Relaxed point defects in Ca11Si9As16 (P1)

Each is one defect in a periodic cell, named by the atoms that it adds and removes. Nearby atoms may have rearranged, and its site needn't be the most stable one. Unless it was free, the lattice is the bulk crystal's, which may come from another functional.

One Ca vacancy (As48Ca32Si27, charge -2), loosely relaxed in r2SCAN:
107
Lattice="9.7833 -6.7796 0.0372 -11.5728 -6.787 -0.0237 -0.038 0.0327 -17.5772" pbc="T T T"
Ca -4.487 -6.79 -17.557
Ca -0.021 0.007 -17.571
As -2.1 -8.575 -17.546
As 5.01 -8.568 -17.508
Ca 2.628 -6.779 -17.546
As 2.367 -1.774 -17.546
As -6.954 -5.111 -17.44
As 0.169 -5.101 -17.419
As 7.298 -5.099 -17.411
Si -3.54 -9.953 -16.34
Si 3.573 -9.954 -16.314
Si 0.922 -3.157 -16.349
Ca -7.953 -7.027 -15.386
Ca -0.846 -7.018 -15.365
Ca 6.287 -7.007 -15.361
As -5.381 -8.77 -15.32
As 1.725 -8.768 -15.305
As -0.921 -1.969 -15.346
As -3.29 -5.139 -15.157
As -0.628 -11.926 -15.125
As 3.823 -5.135 -15.141
Si -2.504 -10.648 -14.369
Si -5.158 -3.861 -14.387
Si 1.956 -3.846 -14.374
Si -1.597 -3.843 -14.063
Si 1.057 -10.642 -14.019
Si 5.507 -3.863 -14.017
As -6.857 -5.136 -13.288
As 0.264 -5.127 -13.278
As 7.383 -5.134 -13.242
As -1.846 -8.774 -13.07
As 5.291 -8.751 -13.088
As 2.629 -1.978 -13.073
Ca -4.415 -7.022 -12.997
Ca 2.711 -7.009 -13.024
Ca 0.054 -0.25 -13.021
Si 0.005 -9.945 -12.06
Si -2.646 -3.19 -12.1
Si 4.488 -3.149 -12.051
As -0.744 -11.876 -10.976
As -3.419 -5.091 -11.034
As 3.726 -5.101 -10.981
As 1.41 -8.542 -10.865
Ca -5.871 -3.519 -10.851
As -1.234 -1.801 -10.865
Ca -3.267 -10.265 -10.776
As -5.72 -8.544 -10.842
Ca -1.009 -6.759 -10.817
Ca 6.17 -6.81 -10.85
Ca -8.004 -6.712 -10.812
Ca 1.236 -3.502 -10.813
Ca 0.242 -10.208 -8.664
Ca 2.56 -6.71 -8.733
Ca 9.665 -6.713 -8.709
Ca -2.445 -3.618 -8.722
Ca 4.79 -3.445 -8.664
As 4.955 -8.533 -8.617
As -2.198 -8.417 -8.557
As 7.185 -5.185 -8.612
As 0.116 -5.104 -8.633
As -7.001 -4.97 -8.58
As 2.361 -1.647 -8.531
Si 6.476 -7.085 -7.506
Si -7.623 -6.958 -7.524
Si -0.621 -7.016 -7.53
Si 3.61 -9.864 -6.857
Si -3.47 -9.408 -6.703
Si 1.023 -2.728 -6.651
As 1.253 -8.268 -6.509
As -5.834 -8.237 -6.492
As -1.386 -1.503 -6.498
As -0.904 -11.831 -6.348
As 3.58 -5.089 -6.343
As -3.575 -4.999 -6.322
Si -8.798 -6.32 -5.628
Si -1.699 -6.277 -5.602
Si 5.42 -6.41 -5.54
Si -5.234 -6.295 -5.293
Si 1.885 -6.338 -5.25
Si 8.97 -6.301 -5.246
As -2.439 -8.276 -4.524
As -7.116 -5.058 -4.52
As 0.024 -5.089 -4.473
As 7.094 -5.117 -4.452
As 2.031 -1.511 -4.496
As 4.7 -8.336 -4.367
Ca 0.236 -10.019 -4.292
Ca 4.7 -3.256 -4.294
Ca -2.449 -3.244 -4.265
Si -4.227 -7.076 -3.354
Si 0.231 -0.308 -3.361
Si 2.927 -7.106 -3.315
As -0.774 -11.954 -2.233
Ca -3.262 -10.287 -2.156
Ca -8.073 -6.761 -2.157
As -3.444 -5.182 -2.201
As 3.666 -5.16 -2.205
Ca -5.918 -3.485 -2.156
As -5.639 -8.479 -2.135
As 1.464 -8.476 -2.101
Ca -0.965 -6.762 -2.121
Ca 6.136 -6.788 -2.103
Ca 1.201 -3.492 -2.135
As -1.173 -1.692 -2.114
Ca 0.385 -10.315 0.006
Ca -2.282 -3.529 -0.007
Ca 4.844 -3.529 0.007

One Ca vacancy (As48Ca32Si27, charge -1, atomic moments summing to 0.5 μB), loosely relaxed in r2SCAN:
107
Lattice="9.7833 -6.7796 0.0372 -11.5728 -6.787 -0.0237 -0.038 0.0327 -17.5772" pbc="T T T"
As -2.097 -8.58 -17.551
Ca -4.483 -6.795 -17.553
Ca -0.021 0.002 -17.569
As 5.016 -8.571 -17.521
Ca 2.627 -6.792 -17.542
As 2.367 -1.78 -17.549
As -6.946 -5.112 -17.44
As 0.171 -5.104 -17.412
As 7.297 -5.104 -17.408
Si -3.54 -9.956 -16.34
Si 3.58 -9.953 -16.316
Si 0.924 -3.159 -16.344
Ca -7.952 -7.028 -15.385
Ca -0.847 -7.022 -15.363
Ca 6.287 -7.013 -15.363
As -5.38 -8.771 -15.321
As 1.73 -8.768 -15.308
As -0.92 -1.972 -15.347
As -3.288 -5.139 -15.153
As -0.624 -11.925 -15.123
As 3.826 -5.14 -15.131
Si -2.501 -10.65 -14.37
Si -5.156 -3.858 -14.386
Si 1.961 -3.85 -14.371
Si -1.596 -3.844 -14.06
Si 1.06 -10.64 -14.019
Si 5.51 -3.863 -14.014
As -6.855 -5.133 -13.287
As 0.265 -5.13 -13.279
As 7.384 -5.142 -13.248
As -1.845 -8.773 -13.07
As 5.294 -8.747 -13.083
As 2.63 -1.981 -13.07
Ca -4.419 -7.019 -12.998
Ca 2.711 -7.015 -13.019
Ca 0.056 -0.25 -13.024
Si 0.004 -9.946 -12.06
Si -2.648 -3.19 -12.098
Si 4.49 -3.149 -12.047
As -0.745 -11.874 -10.971
As -3.422 -5.09 -11.026
As 3.726 -5.103 -10.975
Ca -1.004 -6.742 -10.853
Ca -5.87 -3.509 -10.859
As -1.236 -1.795 -10.861
Ca -3.281 -10.277 -10.818
As -5.721 -8.54 -10.832
As 1.394 -8.541 -10.846
Ca 6.179 -6.79 -10.838
Ca -8.006 -6.712 -10.827
Ca 1.232 -3.506 -10.824
Ca 0.25 -10.233 -8.66
Ca 2.554 -6.713 -8.732
Ca 9.672 -6.721 -8.722
Ca -2.454 -3.602 -8.729
Ca 4.775 -3.459 -8.678
As 4.961 -8.511 -8.603
As 0.092 -5.118 -8.619
As 7.218 -5.13 -8.56
As -6.977 -4.975 -8.575
As -2.221 -8.437 -8.548
As 2.356 -1.665 -8.525
Si -7.63 -6.953 -7.563
Si 6.488 -7.067 -7.508
Si -0.614 -7.031 -7.516
Si 3.612 -9.82 -6.82
Si -3.56 -9.163 -6.714
Si 1 -2.719 -6.645
As 1.254 -8.277 -6.503
As -1.379 -1.502 -6.499
As -0.87 -11.867 -6.36
As -5.874 -8.244 -6.435
As 3.581 -5.084 -6.345
As -3.58 -5.008 -6.341
Si -8.775 -6.346 -5.631
Si -1.708 -6.279 -5.612
Si 5.432 -6.389 -5.549
Si -5.228 -6.272 -5.277
Si 1.889 -6.341 -5.258
Si 8.988 -6.304 -5.25
As -2.47 -8.311 -4.574
As -7.112 -5.065 -4.52
As 0.01 -5.116 -4.475
As 7.123 -5.061 -4.508
As 2.031 -1.528 -4.507
As 4.717 -8.322 -4.386
Ca 0.234 -10.042 -4.303
Ca 4.672 -3.284 -4.263
Ca -2.452 -3.249 -4.275
Si -4.243 -7.093 -3.35
Si 0.234 -0.314 -3.361
Si 2.926 -7.111 -3.323
As -0.767 -11.962 -2.239
As -3.428 -5.206 -2.221
As 3.659 -5.174 -2.199
Ca -5.909 -3.492 -2.15
Ca -3.262 -10.306 -2.137
As -5.643 -8.495 -2.134
As 1.466 -8.492 -2.121
Ca -8.068 -6.762 -2.136
Ca -0.941 -6.754 -2.077
Ca 6.146 -6.77 -2.111
Ca 1.196 -3.5 -2.127
As -1.178 -1.694 -2.125
Ca 0.39 -10.321 0.009
Ca -2.281 -3.535 -0.002
Ca 4.84 -3.541 0.019

One Si vacancy (As48Ca33Si26, charge +2, atomic moments summing to 0.9 μB), loosely relaxed in r2SCAN:
107
Lattice="9.7833 -6.7796 0.0372 -11.5728 -6.787 -0.0237 -0.038 0.0327 -17.5772" pbc="T T T"
Ca -4.484 -6.818 -17.564
As -2.095 -8.6 -17.55
As 5.015 -8.589 -17.535
As 2.359 -1.831 -17.542
As -6.939 -5.117 -17.401
As 0.17 -5.129 -17.439
As 7.303 -5.128 -17.385
Si -3.545 -9.962 -16.336
Si 3.575 -9.943 -16.308
Si 0.905 -3.193 -16.333
Ca -7.961 -7.041 -15.38
Ca -0.847 -7.022 -15.371
Ca 6.273 -7.04 -15.361
As -5.387 -8.773 -15.315
As 1.729 -8.755 -15.307
As -0.929 -1.988 -15.325
As -0.618 -11.912 -15.095
As -3.295 -5.14 -15.123
As 3.821 -5.133 -15.104
Si -2.507 -10.645 -14.364
Si -5.162 -3.85 -14.381
Si 1.944 -3.857 -14.346
Si 1.056 -10.607 -14.003
Si -1.605 -3.852 -14.034
Si 5.499 -3.849 -14.001
As 7.365 -5.15 -13.262
As -6.864 -5.119 -13.274
As 0.244 -5.127 -13.216
As -1.874 -8.741 -13.057
As 2.615 -1.96 -13.06
As 5.277 -8.755 -13.045
Ca -4.43 -6.993 -13.023
Ca 2.691 -6.99 -13.022
Ca 0.04 -0.215 -13.027
Si -0.005 -9.874 -12.053
Si -2.643 -3.134 -12.079
Si 4.444 -3.142 -12.037
As -0.769 -11.774 -10.933
Ca -3.354 -10.317 -10.919
Ca 6.119 -6.761 -10.871
Ca -8.064 -6.633 -10.877
As -3.348 -5.066 -10.947
As 3.659 -5.067 -10.938
Ca -5.898 -3.46 -10.86
As -5.745 -8.511 -10.819
As 1.394 -8.467 -10.819
Ca -1.006 -6.801 -10.829
Ca 1.207 -3.392 -10.828
As -1.271 -1.732 -10.845
Ca -1.936 -13.384 -8.8
Ca -4.572 -6.658 -8.734
Ca 2.519 -6.654 -8.67
Ca 0.249 -10.123 -8.615
As -9.232 -8.35 -8.645
As 7.174 -5.094 -8.642
As -6.988 -4.934 -8.555
Ca 4.711 -3.471 -8.628
Ca -2.372 -3.446 -8.645
As 4.947 -8.502 -8.486
As -1.924 -8.02 -8.064
As 0.363 -4.451 -7.863
Si 6.515 -6.996 -7.555
Si -7.671 -6.899 -7.559
Si 0.872 -2.372 -6.94
Si -3.447 -9.425 -6.653
Si 3.717 -9.405 -6.56
As 1.537 -8.493 -6.555
As -5.867 -8.255 -6.535
As -1.386 -1.444 -6.476
As -0.903 -11.827 -6.379
As -3.629 -5.057 -6.376
As 3.619 -5.141 -6.331
Si -1.911 -6.68 -6.083
Si -8.843 -6.355 -5.645
Si 5.485 -6.387 -5.561
Si 1.939 -6.518 -5.37
Si -5.281 -6.329 -5.265
Si 8.992 -6.25 -5.237
As -0.118 -5.398 -5.116
As 1.943 -1.673 -4.726
As -2.472 -8.38 -4.505
As 4.758 -8.389 -4.474
As -7.18 -5.213 -4.428
As 7.115 -5.121 -4.434
Ca 0.255 -10.052 -4.321
Ca -2.395 -3.38 -4.308
Ca 4.7 -3.288 -4.312
Si 2.897 -7.153 -3.353
Si -4.232 -7.134 -3.359
Si 0.22 -0.385 -3.412
As -0.743 -12.058 -2.283
As 3.698 -5.235 -2.265
As -3.433 -5.226 -2.248
As -1.155 -1.792 -2.183
Ca -3.247 -10.337 -2.122
As -5.645 -8.535 -2.144
As 1.461 -8.512 -2.128
Ca -0.987 -6.823 -2.131
Ca 6.199 -6.812 -2.055
Ca -5.925 -3.544 -2.136
Ca 1.245 -3.549 -2.126
Ca -8.032 -6.794 -2.008
Ca 0.383 -10.344 0.013
Ca 2.669 -6.837 0.017
Ca -2.287 -3.568 -0.003
Ca 4.847 -3.565 0.017
Ca 0.014 -0.078 -0.01

One Si vacancy (As48Ca33Si26, charge +4), relaxed in r2SCAN:
107
Lattice="9.7833 -6.7796 0.0372 -11.5728 -6.787 -0.0237 -0.038 0.0327 -17.5772" pbc="T T T"
Ca 2.644 -6.815 -17.554
Ca -2.316 -3.535 -17.562
Ca 4.823 -3.542 -17.553
Ca 0.349 -10.335 -17.538
As -2.098 -8.631 -17.509
As 5.024 -8.593 -17.521
Ca -4.477 -6.825 -17.548
As 2.378 -1.833 -17.522
As -6.923 -5.12 -17.381
As 0.191 -5.127 -17.42
As 7.306 -5.144 -17.37
Si -3.555 -9.983 -16.311
Si 3.584 -9.943 -16.293
Si 0.911 -3.186 -16.315
Ca -7.951 -7.036 -15.371
Ca -0.836 -7.022 -15.353
As -5.384 -8.779 -15.306
As 1.735 -8.756 -15.305
Ca 6.281 -7.039 -15.341
As -0.922 -1.984 -15.315
As -0.613 -11.927 -15.083
As -3.283 -5.136 -15.109
As 3.833 -5.133 -15.091
Si -2.501 -10.663 -14.354
Si -5.145 -3.842 -14.37
Si 1.955 -3.863 -14.343
Si 1.061 -10.609 -14.009
Si -1.597 -3.845 -14.022
Si 5.505 -3.846 -13.986
As -6.855 -5.111 -13.265
As 0.253 -5.12 -13.204
As 7.369 -5.138 -13.226
As -1.877 -8.753 -13.068
As 2.611 -1.951 -13.065
As 5.295 -8.741 -13.034
Ca -4.43 -6.987 -13.032
Ca 2.696 -6.992 -13.026
Ca 0.026 -0.212 -13.023
Si 0.001 -9.872 -12.065
Si -2.636 -3.131 -12.066
Si 4.437 -3.123 -12.035
As -0.753 -11.774 -10.933
Ca -3.336 -10.261 -10.878
Ca -1.034 -6.849 -10.933
Ca 6.132 -6.719 -10.885
Ca -8.086 -6.647 -10.947
As -3.343 -5.064 -10.935
As 3.644 -5.044 -10.93
Ca -5.887 -3.433 -10.901
Ca 1.207 -3.374 -10.879
As -5.764 -8.483 -10.813
As 1.39 -8.464 -10.825
As -1.269 -1.734 -10.806
Ca -1.956 -13.349 -8.804
Ca -4.58 -6.673 -8.767
Ca 0.219 -10.135 -8.657
Ca 2.534 -6.659 -8.73
As -9.218 -8.246 -8.625
As 7.156 -5.042 -8.584
Ca -2.387 -3.443 -8.638
Ca 4.678 -3.44 -8.63
As 4.952 -8.51 -8.508
As -6.879 -4.735 -8.349
As -2.05 -8.174 -8.174
As 0.418 -4.364 -7.736
Si 6.521 -6.98 -7.543
Si -7.639 -6.824 -7.497
Si 0.902 -2.217 -6.866
Si 3.583 -9.388 -6.735
Si -3.519 -9.489 -6.638
As 1.448 -8.478 -6.627
As -5.873 -8.258 -6.528
As -1.389 -1.416 -6.458
As -0.906 -11.817 -6.364
As 3.626 -5.16 -6.358
As -3.623 -5.106 -6.417
Si -1.971 -6.785 -6.252
Si 5.452 -6.444 -5.562
Si -8.837 -6.315 -5.591
As -0.139 -5.368 -5.564
Si 1.947 -6.537 -5.438
Si -5.262 -6.349 -5.242
Si 8.983 -6.232 -5.213
As 1.961 -1.637 -4.692
As 4.673 -8.516 -4.597
As -2.396 -8.347 -4.514
As -7.147 -5.21 -4.386
As 7.061 -5.181 -4.408
Ca 0.267 -10.055 -4.31
Ca -2.424 -3.394 -4.326
Ca 4.697 -3.302 -4.314
Si 2.841 -7.2 -3.392
Si -4.184 -7.145 -3.352
Si 0.209 -0.377 -3.393
As -0.728 -12.065 -2.276
As 3.697 -5.297 -2.319
As -5.615 -8.548 -2.154
As -3.39 -5.234 -2.249
As -1.147 -1.828 -2.2
Ca -3.237 -10.362 -2.107
As 1.445 -8.527 -2.116
Ca -5.911 -3.557 -2.102
Ca 1.284 -3.532 -2.062
Ca -1.011 -6.885 -1.954
Ca -8.004 -6.794 -1.974
Ca 6.216 -6.833 -2
Ca 0.02 -0.09 -0.002

One Si vacancy (As48Ca33Si26, charge -2), relaxed in r2SCAN:
107
Lattice="9.7833 -6.7796 0.0372 -11.5728 -6.787 -0.0237 -0.038 0.0327 -17.5772" pbc="T T T"
As -2.099 -8.568 -17.551
Ca 2.628 -6.776 -17.551
As 5.015 -8.563 -17.508
As 2.348 -1.776 -17.523
As -6.945 -5.103 -17.449
As 0.159 -5.105 -17.414
As 7.294 -5.095 -17.4
Si 3.583 -9.951 -16.319
Si -3.535 -9.945 -16.346
Si 0.909 -3.169 -16.336
Ca -7.943 -7.012 -15.393
Ca -0.834 -7.028 -15.376
Ca 6.291 -7.017 -15.355
As -5.379 -8.761 -15.327
As 1.742 -8.765 -15.3
As -0.932 -1.987 -15.323
As -0.614 -11.909 -15.144
As -3.284 -5.145 -15.149
As 3.835 -5.14 -15.128
Si -2.489 -10.634 -14.378
Si -5.154 -3.863 -14.391
Si 1.958 -3.865 -14.371
Si 1.073 -10.641 -14.019
Si -1.598 -3.864 -14.034
Si 5.524 -3.855 -14.026
As 0.271 -5.15 -13.271
As -6.844 -5.13 -13.272
As 7.398 -5.125 -13.255
As -1.824 -8.763 -13.076
As 5.298 -8.771 -13.069
As 2.627 -1.984 -13.089
Ca 0.073 -0.228 -13.057
Ca -4.398 -7.014 -13.034
Ca 2.736 -7.023 -13.005
Si 0.022 -9.949 -12.06
Si -2.639 -3.157 -12.075
Si 4.474 -3.166 -12.066
As -0.728 -11.878 -10.978
As -3.39 -5.097 -10.998
As 3.743 -5.094 -10.981
As -5.687 -8.565 -10.877
As 1.428 -8.558 -10.854
Ca -8.066 -6.796 -10.872
As -1.176 -1.776 -10.915
Ca -3.222 -10.278 -10.807
Ca -0.942 -6.771 -10.817
Ca 6.218 -6.764 -10.835
Ca -5.866 -3.47 -10.778
Ca 1.233 -3.529 -10.817
Ca -1.899 -13.481 -8.73
As 5.039 -8.438 -8.729
Ca 2.609 -6.757 -8.673
Ca -4.564 -6.691 -8.725
As -7.029 -5.165 -8.662
Ca 4.755 -3.49 -8.663
Ca -2.398 -3.419 -8.699
Ca 0.352 -10.236 -8.634
As -2.151 -8.483 -8.558
As 0.091 -5.098 -8.619
As 7.245 -5.066 -8.575
As 2.281 -1.744 -8.558
Si -7.742 -7.049 -7.573
Si 6.44 -7.033 -7.578
Si -0.611 -7.009 -7.465
Si -3.472 -9.572 -6.683
Si 0.933 -2.813 -6.66
As -5.846 -8.273 -6.501
As 1.209 -8.218 -6.539
As -1.409 -1.471 -6.519
As -0.891 -11.85 -6.352
As -3.599 -5.015 -6.355
As 3.558 -5.067 -6.318
Si -8.814 -6.376 -5.617
Si 5.412 -6.412 -5.565
Si -1.743 -6.294 -5.591
Si -5.268 -6.29 -5.277
Si 1.835 -6.333 -5.251
Si 8.972 -6.305 -5.245
As -2.427 -8.29 -4.478
As -7.157 -5.125 -4.496
As -0.029 -5.067 -4.476
As 7.098 -5.091 -4.484
As 2 -1.555 -4.488
Ca 0.278 -9.999 -4.328
As 4.703 -8.302 -4.338
Ca 4.679 -3.271 -4.273
Ca -2.497 -3.207 -4.295
Si -4.222 -7.096 -3.361
Si 0.229 -0.314 -3.359
Si 2.928 -7.085 -3.327
As -0.768 -11.952 -2.245
Ca -3.254 -10.288 -2.162
As -3.456 -5.173 -2.233
As 3.646 -5.143 -2.188
Ca -5.923 -3.467 -2.187
As -5.641 -8.488 -2.134
As 1.468 -8.463 -2.104
Ca -8.087 -6.785 -2.142
Ca -0.972 -6.764 -2.138
Ca 6.123 -6.77 -2.123
Ca 1.177 -3.491 -2.133
As -1.192 -1.686 -2.118
Ca 0.395 -10.303 -0.014
Ca -4.449 -6.816 -0.004
Ca -2.288 -3.53 -0.015
Ca 4.836 -3.528 0.004
Ca 0.009 -0.02 -0.004

One Si vacancy (As48Ca33Si26, charge -4), loosely relaxed in r2SCAN:
107
Lattice="9.7833 -6.7796 0.0372 -11.5728 -6.787 -0.0237 -0.038 0.0327 -17.5772" pbc="T T T"
As 2.362 -1.76 -17.556
As -2.093 -8.575 -17.525
As 5.036 -8.556 -17.495
As -6.937 -5.109 -17.474
As 0.186 -5.096 -17.421
As 7.287 -5.096 -17.404
Si 0.936 -3.152 -16.355
Si -3.542 -9.952 -16.348
Si 3.583 -9.955 -16.34
Ca -7.945 -7.015 -15.413
Ca -0.818 -7.002 -15.383
Ca 6.299 -7.011 -15.358
As -5.38 -8.763 -15.321
As 1.739 -8.767 -15.31
As -0.922 -1.975 -15.327
As -0.619 -11.923 -15.151
As -3.284 -5.127 -15.158
As 3.836 -5.114 -15.127
Si -2.493 -10.647 -14.388
Si -5.17 -3.857 -14.395
Si 1.954 -3.834 -14.364
Si 1.068 -10.645 -14.033
Si -1.597 -3.85 -14.04
Si 5.518 -3.843 -14.004
As -6.854 -5.134 -13.266
As 0.272 -5.118 -13.251
As 7.394 -5.13 -13.245
As -1.832 -8.767 -13.106
As 5.293 -8.759 -13.082
As 2.635 -1.964 -13.064
Ca -4.407 -6.996 -13.038
Ca 2.737 -6.988 -13.02
Ca 0.09 -0.242 -13.031
Si 0.024 -9.937 -12.079
Si -2.65 -3.162 -12.078
Si 4.467 -3.14 -12.04
As -0.711 -11.872 -10.986
As -3.395 -5.1 -10.997
As 3.741 -5.069 -10.951
As -5.692 -8.521 -10.863
As 1.444 -8.538 -10.909
As -1.205 -1.782 -10.891
Ca -3.222 -10.266 -10.833
Ca -0.957 -6.815 -10.84
Ca 6.191 -6.78 -10.826
Ca -5.861 -3.436 -10.788
Ca -8.055 -6.727 -10.664
Ca 1.24 -3.482 -10.713
Ca -1.927 -13.439 -8.678
Ca 0.292 -10.216 -8.673
As -2.173 -8.537 -8.651
As 5.048 -8.46 -8.671
Ca 2.598 -6.75 -8.685
Ca -2.342 -3.475 -8.664
Ca -4.608 -6.732 -8.622
As 0.086 -5.218 -8.633
As 7.151 -5.047 -8.618
Ca 4.706 -3.331 -8.562
As -6.978 -4.957 -8.495
As 2.269 -1.583 -8.505
Si -0.644 -7.125 -7.535
Si 6.474 -7.029 -7.525
Si -8.108 -6.666 -6.967
Si -3.239 -10.154 -6.86
Si 3.448 -10.136 -6.588
Si 1.103 -2.621 -6.581
As -1.267 -11.54 -6.497
As 1.255 -8.319 -6.496
As -6.123 -8.1 -6.537
As -1.397 -1.448 -6.505
As -3.526 -5.114 -6.348
As 3.526 -5.083 -6.336
Si -1.703 -6.457 -5.576
Si 5.403 -6.369 -5.559
Si -5.295 -6.32 -5.257
Si 8.979 -6.252 -5.251
Si 1.849 -6.361 -5.248
As -6.959 -4.833 -4.609
As -0.038 -5.157 -4.495
As 7.067 -5.067 -4.476
As -2.434 -8.372 -4.401
As 4.724 -8.304 -4.389
As 2.059 -1.575 -4.429
Ca 0.249 -10.168 -4.346
Ca -6.931 -9.974 -4.337
Ca -2.436 -3.263 -4.315
Si -4.193 -7.101 -3.358
Si 0.314 -0.347 -3.433
Si 2.94 -7.111 -3.327
Ca -8.071 -6.693 -2.405
As -0.801 -11.963 -2.232
Ca -3.267 -10.261 -2.173
Ca -0.954 -6.828 -2.161
As -3.397 -5.185 -2.213
As 3.657 -5.162 -2.202
Ca -5.841 -3.458 -2.203
Ca 1.186 -3.465 -2.226
As -1.204 -1.662 -2.16
As -5.663 -8.451 -2.118
As 1.493 -8.511 -2.13
Ca 6.132 -6.764 -2.146
Ca -2.25 -3.515 -0.06
Ca 0.403 -10.323 -0.048
Ca -4.434 -6.805 -0.013
Ca 2.67 -6.824 -0.002
Ca 4.83 -3.516 -0.025
Ca 0.01 -0.04 -0.044

One Si vacancy (As48Ca33Si26, charge +3, atomic moments summing to 0.5 μB), relaxed in r2SCAN:
107
Lattice="9.7833 -6.7796 0.0372 -11.5728 -6.787 -0.0237 -0.038 0.0327 -17.5772" pbc="T T T"
Ca -4.481 -6.816 -17.555
Ca -2.323 -3.523 -17.571
Ca 0.352 -10.319 -17.547
As -2.1 -8.62 -17.512
As 5.021 -8.577 -17.524
Ca 2.639 -6.799 -17.548
As 2.374 -1.812 -17.519
As -6.923 -5.108 -17.393
As 0.179 -5.118 -17.426
As 7.3 -5.136 -17.38
Si -3.557 -9.981 -16.314
Si 3.584 -9.933 -16.299
Si 0.908 -3.178 -16.319
Ca -7.95 -7.025 -15.369
Ca -0.839 -7.017 -15.354
As -5.388 -8.778 -15.305
As 1.732 -8.752 -15.305
Ca 6.279 -7.032 -15.343
As -0.927 -1.98 -15.318
As -0.616 -11.917 -15.089
As -3.288 -5.133 -15.115
As 3.825 -5.134 -15.101
Si -2.506 -10.658 -14.351
Si -5.15 -3.839 -14.374
Si 1.952 -3.858 -14.346
Si 1.059 -10.606 -14.005
Si 5.501 -3.853 -13.991
Si -1.6 -3.845 -14.026
As -6.855 -5.107 -13.271
As 0.25 -5.121 -13.21
As 7.366 -5.14 -13.225
As -1.877 -8.748 -13.066
As 2.615 -1.955 -13.066
As 5.291 -8.744 -13.033
Ca -4.436 -6.989 -13.025
Ca 2.698 -6.993 -13.022
Ca 0.034 -0.212 -13.021
Si -0.004 -9.878 -12.058
Si -2.637 -3.133 -12.068
Si 4.435 -3.137 -12.037
As -0.778 -11.777 -10.942
Ca -3.34 -10.264 -10.872
Ca -1.028 -6.852 -10.907
Ca 6.127 -6.744 -10.858
Ca -8.07 -6.617 -10.896
As -3.334 -5.066 -10.937
As 3.644 -5.061 -10.928
Ca -5.886 -3.451 -10.867
Ca 1.216 -3.385 -10.878
As -5.767 -8.505 -10.82
As 1.394 -8.469 -10.825
As -1.257 -1.745 -10.813
Ca -1.951 -13.355 -8.8
Ca -4.594 -6.682 -8.768
Ca 2.556 -6.697 -8.69
Ca 0.245 -10.142 -8.645
As -9.263 -8.323 -8.64
As 7.16 -5.051 -8.602
Ca 4.678 -3.457 -8.633
Ca -2.395 -3.438 -8.637
As 4.964 -8.499 -8.489
As -6.982 -4.92 -8.544
As -2.032 -8.174 -8.189
As 0.396 -4.395 -7.709
Si -7.674 -6.892 -7.554
Si 6.502 -6.973 -7.537
Si 0.886 -2.247 -6.855
Si -3.508 -9.521 -6.651
Si 3.716 -9.479 -6.595
As 1.551 -8.539 -6.589
As -5.883 -8.272 -6.536
As -1.392 -1.411 -6.451
As -0.905 -11.814 -6.371
As -3.627 -5.098 -6.424
Si -1.987 -6.803 -6.251
As 3.625 -5.15 -6.34
Si -8.829 -6.321 -5.636
Si 5.475 -6.4 -5.537
As -0.141 -5.424 -5.549
Si 1.967 -6.569 -5.426
Si -5.271 -6.349 -5.274
Si -2.585 -13.009 -5.237
As 1.962 -1.629 -4.691
As -2.409 -8.359 -4.499
As 4.725 -8.402 -4.474
As -7.147 -5.193 -4.435
As 7.096 -5.113 -4.418
Ca 0.263 -10.045 -4.313
Ca -2.428 -3.387 -4.33
Ca 4.694 -3.288 -4.306
Si -4.194 -7.134 -3.372
Si 2.868 -7.147 -3.354
Si 0.216 -0.365 -3.394
As -0.731 -12.05 -2.271
As -3.401 -5.224 -2.256
As 3.687 -5.235 -2.276
As -5.623 -8.526 -2.155
As -1.15 -1.809 -2.202
Ca -3.243 -10.345 -2.113
As 1.451 -8.505 -2.117
Ca -5.912 -3.531 -2.121
Ca 1.278 -3.508 -2.058
Ca -1.018 -6.878 -1.979
Ca -8.005 -6.77 -1.998
Ca 6.194 -6.82 -2.048
Ca 4.856 -3.561 0.02
Ca 0.013 -0.077 -0.005
